Relaxed structures: Cc Cu2SiSe3(010) on R-3m RbDyO2(10-14)

2 cells of Cu2SiSe3(010) on 3 of RbDyO2(10-14), with [101] along [20-2-1]; the film is strained by −2.2% and −3.7% in the plane and +2.6% along its normal. The learned potential PET-MAD placed the film on the substrate, for up to three pairs of terminations. DFT then relaxed up to 6 Å on each side of the interface, with the rest of the substrate held and the rest of the film rigid, and the same atoms of each slab alone.

The interface (32 Cu, 24 Dy, 48 O, 24 Rb, 48 Se and 16 Si atoms), relaxed in r2SCAN+rVV10:
192
Lattice="0 7.6131 0 -10.3993 0 0 0 0 57.6" pbc="T T F"
Rb -8.658 4.134 6.851
Rb -5.191 4.134 6.851
Rb -1.725 4.134 6.851
O -6.937 6.509 7.139
O -3.47 6.509 7.139
O -0.004 6.509 7.139
Dy -8.668 0.283 7.4
Dy -5.202 0.283 7.4
Dy -1.736 0.283 7.4
O -6.935 1.851 7.507
O -3.469 1.851 7.507
O -0.003 1.851 7.507
O -8.668 0.466 9.575
O -5.201 0.466 9.575
O -1.735 0.466 9.575
Dy -6.934 2.004 9.783
Dy -3.468 2.004 9.783
Dy -0.001 2.004 9.783
Rb -10.396 5.701 9.788
Rb -6.93 5.701 9.788
Rb -3.464 5.701 9.788
O -8.668 3.46 10.068
O -5.201 3.46 10.068
O -1.735 3.46 10.068
O -6.933 2.028 12.121
O -3.466 2.028 12.121
O 0 2.028 12.121
Dy -8.666 3.528 12.371
Dy -5.2 3.528 12.371
Dy -1.733 3.528 12.371
Rb -8.666 7.334 12.371
Rb -5.2 7.334 12.371
Rb -1.733 7.334 12.371
O -6.933 5.027 12.62
O -3.466 5.027 12.62
O 0 5.027 12.62
O -8.666 3.607 14.675
O -5.2 3.607 14.675
O -1.733 3.607 14.675
Rb -6.933 1.3 14.924
Rb -3.466 1.3 14.924
Rb 0 1.3 14.924
Dy -6.933 5.106 14.924
Dy -3.466 5.106 14.924
Dy 0 5.106 14.924
O -8.666 6.606 15.174
O -5.2 6.606 15.174
O -1.733 6.606 15.174
O -6.933 5.185 17.228
O -3.466 5.185 17.228
O 0 5.185 17.228
Rb -8.666 2.878 17.478
Rb -5.2 2.878 17.478
Rb -1.733 2.878 17.478
Dy -8.666 6.685 17.478
Dy -5.2 6.685 17.478
Dy -1.733 6.685 17.478
O -6.933 0.571 17.727
O -3.466 0.571 17.727
O 0 0.571 17.727
O -8.666 6.763 19.782
O -5.2 6.763 19.782
O -1.733 6.763 19.782
Dy -6.933 0.65 20.031
Dy -3.466 0.65 20.031
Dy 0 0.65 20.031
Rb -6.933 4.456 20.031
Rb -3.466 4.456 20.031
Rb 0 4.456 20.031
O -8.666 2.149 20.281
O -5.2 2.149 20.281
O -1.733 2.149 20.281
O -10.387 0.733 22.32
O -6.927 0.725 22.341
O -3.482 0.721 22.323
Dy -8.674 2.194 22.561
Dy -5.189 2.22 22.615
Dy -1.73 2.162 22.59
Rb -8.686 6.055 22.584
Rb -5.173 6.11 22.622
Rb -1.733 6.09 22.644
O -0.004 3.702 22.828
O -6.919 3.727 22.911
O -3.472 3.731 22.926
O -8.674 2.289 24.849
O -5.195 2.338 24.849
O -1.714 2.25 24.839
Dy -10.396 3.879 25.01
Dy -7.066 3.67 25.136
Dy -3.329 3.667 25.14
O -8.621 5.197 25.147
Rb -7.019 0.123 25.246
O -1.76 5.202 25.185
Rb -10.363 0.03 25.614
Rb -3.565 0.042 25.803
O -4.87 4.851 26.555
Se -1.438 3.168 27.898
Si -5.503 4.84 28.044
Se -6.921 3.026 28.154
Se -6.822 6.697 28.214
Se -1.678 7.087 28.388
Cu -5.91 1.091 29.012
Si -0.858 1.392 29.203
Cu -0.809 5.049 29.154
Cu -2.551 2.904 30.031
Se -4.202 4.672 30.007
Se -9.337 1.166 30.313
Cu -7.929 3.068 30.327
Cu -7.843 6.898 30.304
Cu -2.874 6.544 30.44
Se -4.076 1.044 30.465
Se -9.302 5.011 30.503
Cu -5.2 5.043 32.161
Si -5.36 1.069 32.329
Cu -0.166 1.202 32.341
Se -1.596 3.103 32.306
Si -0.165 4.83 32.338
Se -6.63 3.047 32.392
Se -1.473 6.8 32.404
Se -6.695 6.885 32.357
Se -4.043 1.113 34.276
Se -9.243 4.92 34.276
Se -9.343 1.186 34.365
Si -7.976 2.942 34.37
Cu -2.715 3.115 34.389
Se -4.144 4.993 34.365
Si -2.776 6.749 34.37
Cu -7.915 6.921 34.389
Se -6.737 3.074 36.239
Se -1.537 6.88 36.239
Cu -5.361 1.173 36.274
Cu -0.161 4.98 36.274
Cu -0.158 1.173 36.411
Se -1.537 3.072 36.45
Cu -5.358 4.979 36.411
Se -6.737 6.878 36.45
Se -4.146 1.186 38.32
Si -2.777 2.941 38.318
Cu -7.917 3.115 38.298
Se -9.345 4.992 38.32
Si -7.976 6.748 38.318
Cu -2.718 6.921 38.298
Se -9.242 1.112 38.412
Se -4.042 4.918 38.412
Se -1.444 3.016 40.272
Se -6.643 6.823 40.272
Si -0.176 1.039 40.366
Cu -5.315 1.211 40.385
Se -6.744 3.09 40.362
Si -5.376 4.846 40.366
Cu -0.115 5.018 40.385
Se -1.544 6.896 40.362
Se -9.337 1.171 42.235
Se -4.137 4.977 42.235
Cu -2.761 3.076 42.27
Cu -7.961 6.883 42.27
Se -4.137 1.169 42.446
Cu -7.958 3.076 42.407
Se -9.336 4.975 42.446
Cu -2.758 6.882 42.407
Si -5.377 1.038 44.314
Cu -0.118 1.212 44.294
Se -1.546 3.089 44.317
Si -0.177 4.844 44.314
Cu -5.318 5.018 44.294
Se -6.746 6.896 44.317
Se -6.642 3.015 44.408
Se -1.442 6.822 44.408
Se -4.059 1.124 46.274
Se -9.258 4.931 46.274
Se -9.357 1.215 46.37
Si -7.963 2.965 46.366
Cu -2.7 3.144 46.374
Se -4.157 5.021 46.37
Si -2.763 6.771 46.366
Cu -7.9 6.951 46.374
Se -6.712 3.059 48.211
Se -1.513 6.866 48.211
Cu -5.322 1.086 48.392
Se -1.549 2.974 48.434
Cu -0.122 4.893 48.392
Se -6.748 6.781 48.434
Cu -10.309 1.043 48.601
Cu -5.109 4.85 48.601
Cu -8.608 3.181 49.597
Cu -3.408 6.988 49.597
Si -3.383 3.185 49.712
Si -8.583 6.991 49.712
Se -4.275 1.335 50.552
Se -9.475 5.142 50.552
Se -9.268 1.219 50.739
Se -4.068 5.025 50.739

The strained slab of Cc Cu2SiSe3(010) alone (32 Cu, 48 Se and 16 Si atoms), relaxed in r2SCAN+rVV10:
96
Lattice="0 7.6131 0 -10.3993 0 0 0 0 35.84" pbc="T T F"
Se -1.511 3.263 6.518
Se -6.715 2.86 6.572
Se -6.829 6.589 6.642
Se -1.67 7.168 6.76
Cu -5.935 0.904 7.623
Si -0.817 1.442 7.603
Si -6.029 4.726 7.575
Cu -0.777 5.196 7.644
Cu -2.561 2.898 8.624
Cu -7.858 3.296 8.601
Se -9.323 1.342 8.836
Se -4.156 4.764 8.842
Cu -7.852 7.062 8.757
Cu -2.744 6.69 8.864
Se -4.096 1.071 9.072
Se -9.313 5.13 9.072
Si -5.373 1.056 10.925
Cu -0.123 1.218 10.89
Se -1.583 3.106 10.892
Si -0.171 4.844 10.92
Cu -5.326 5.028 10.893
Se -6.762 6.917 10.902
Se -6.679 3.021 10.981
Se -1.46 6.821 10.972
Se -4.048 1.121 12.864
Se -9.248 4.928 12.864
Se -9.348 1.194 12.954
Si -7.981 2.95 12.959
Cu -2.72 3.123 12.977
Se -4.149 5.001 12.954
Si -2.781 6.757 12.959
Cu -7.92 6.929 12.977
Se -6.742 3.082 14.827
Se -1.542 6.888 14.827
Cu -5.366 1.181 14.863
Cu -0.166 4.988 14.863
Cu -0.163 1.181 15
Se -1.542 3.08 15.039
Cu -5.363 4.987 15
Se -6.741 6.886 15.039
Se -4.151 1.194 16.909
Si -2.782 2.949 16.907
Cu -7.922 3.123 16.887
Se -9.35 5 16.909
Si -7.981 6.756 16.907
Cu -2.723 6.929 16.887
Se -9.247 1.12 17
Se -4.047 4.926 17
Se -1.448 3.024 18.861
Se -6.648 6.831 18.861
Si -0.181 1.047 18.955
Cu -5.32 1.219 18.974
Se -6.749 3.098 18.95
Si -5.381 4.854 18.955
Cu -0.12 5.026 18.974
Se -1.549 6.904 18.95
Se -9.341 1.179 20.823
Se -4.142 4.985 20.823
Cu -2.766 3.084 20.859
Cu -7.966 6.891 20.859
Se -4.142 1.176 21.035
Cu -7.963 3.084 20.996
Se -9.341 4.983 21.035
Cu -2.763 6.89 20.996
Si -5.382 1.046 22.903
Cu -0.123 1.219 22.883
Se -1.551 3.097 22.905
Si -0.182 4.852 22.903
Cu -5.322 5.026 22.883
Se -6.751 6.904 22.905
Se -6.647 3.023 22.997
Se -1.447 6.83 22.997
Se -4.063 1.132 24.863
Se -9.263 4.939 24.863
Se -9.362 1.223 24.959
Si -7.967 2.973 24.954
Cu -2.705 3.152 24.963
Se -4.162 5.029 24.959
Si -2.768 6.779 24.954
Cu -7.905 6.959 24.963
Se -6.717 3.067 26.8
Se -1.518 6.874 26.8
Cu -5.327 1.094 26.981
Se -1.553 2.982 27.023
Cu -0.127 4.901 26.981
Se -6.753 6.789 27.023
Cu -10.314 1.051 27.19
Cu -5.114 4.858 27.19
Cu -8.613 3.189 28.186
Cu -3.413 6.996 28.186
Si -3.388 3.193 28.301
Si -8.588 6.999 28.301
Se -4.28 1.343 29.141
Se -9.479 5.15 29.141
Se -9.273 1.227 29.328
Se -4.073 5.033 29.328
